Relaxed point defects in NbC (Fm-3m)

Each is one defect in a periodic cell, named by the atoms that it adds and removes. Nearby atoms may have rearranged, and its site needn't be the most stable one. Unless it was free, the lattice is the bulk crystal's, which may come from another functional.

S in place of one C atom (C26Nb27S), relaxed in r2SCAN:
54
Lattice="6.7226 0 -6.7226 -6.7226 -6.7226 0 0 6.7226 -6.7226" pbc="T T T"
Nb 0.01 0.008 -13.438
Nb 4.483 4.48 -13.438
Nb -0.009 -2.225 -11.203
Nb -2.222 -0.01 -11.203
C 0.006 0.004 -11.202
S 2.246 2.244 -11.202
C 4.484 4.483 -11.202
C 0 -2.235 -8.958
C -2.233 -0.002 -8.958
Nb 0.01 0.008 -8.967
C 2.246 0.004 -8.963
Nb 4.483 0.008 -8.966
C 0.006 2.244 -8.963
C 4.484 2.244 -8.963
Nb 0.01 4.48 -8.967
C 2.246 4.483 -8.963
Nb 4.483 4.48 -8.967
Nb -0.009 -4.48 -8.949
Nb 2.244 -2.225 -8.948
Nb -4.479 -0.011 -8.948
Nb -2.222 2.243 -8.949
Nb 2.244 2.243 -8.764
Nb -2.222 -4.48 -6.733
C 0.006 -4.479 -6.72
Nb -4.479 -2.224 -6.734
C -2.233 -2.235 -6.725
Nb 0.01 -2.243 -6.716
C 2.246 -2.24 -6.72
C -4.476 0.004 -6.719
Nb -2.24 0.008 -6.716
C 0 -0.001 -6.725
Nb 2.244 -0.011 -6.734
C 4.489 -0.002 -6.725
C -2.238 2.244 -6.72
Nb -0.009 2.243 -6.734
C 2.246 2.244 -6.677
C 0 4.488 -6.725
Nb -4.477 -4.479 -4.48
C -2.28 -4.479 -4.48
Nb -0.192 -4.479 -4.48
C -4.476 -2.282 -4.48
Nb -2.222 -2.225 -4.481
C 0.006 -2.24 -4.48
Nb 2.244 -2.04 -4.48
Nb -4.478 -0.195 -4.48
C -2.238 0.004 -4.48
Nb -0.009 -0.01 -4.481
C 2.246 0.047 -4.48
Nb -2.038 2.243 -4.481
C 0.049 2.244 -4.48
C -4.476 -4.479 -2.283
C -2.233 -2.235 -2.235
C 0 -0.002 -2.236
Nb -4.478 -4.48 -0.196
